Relaxed crystal structures

Y2Si3 (Imm2), relaxed in r2SCAN:
{"group": "Imm2", "cell": {"a": 3.86, "b": 4.04, "c": 13.783}, "sites": [["Y", "2a", 0, 0, 0], ["Y", "2b", 0, 0.5, 0.2545], ["Si", "2a", 0, 0, 0.4256], ["Si", "2a", 0, 0, 0.5935], ["Si", "2b", 0, 0.5, 0.8264]]}

CaSi2 (I41/amd), no spin, relaxed in r2SCAN:
{"group": "I4_1/amd", "origin": 2, "cell": {"a": 4.261, "c": 13.516}, "sites": [["Ca", "4a", 0, 0.75, 0.125], ["Si", "8e", 0, 0.25, 0.2902]]}
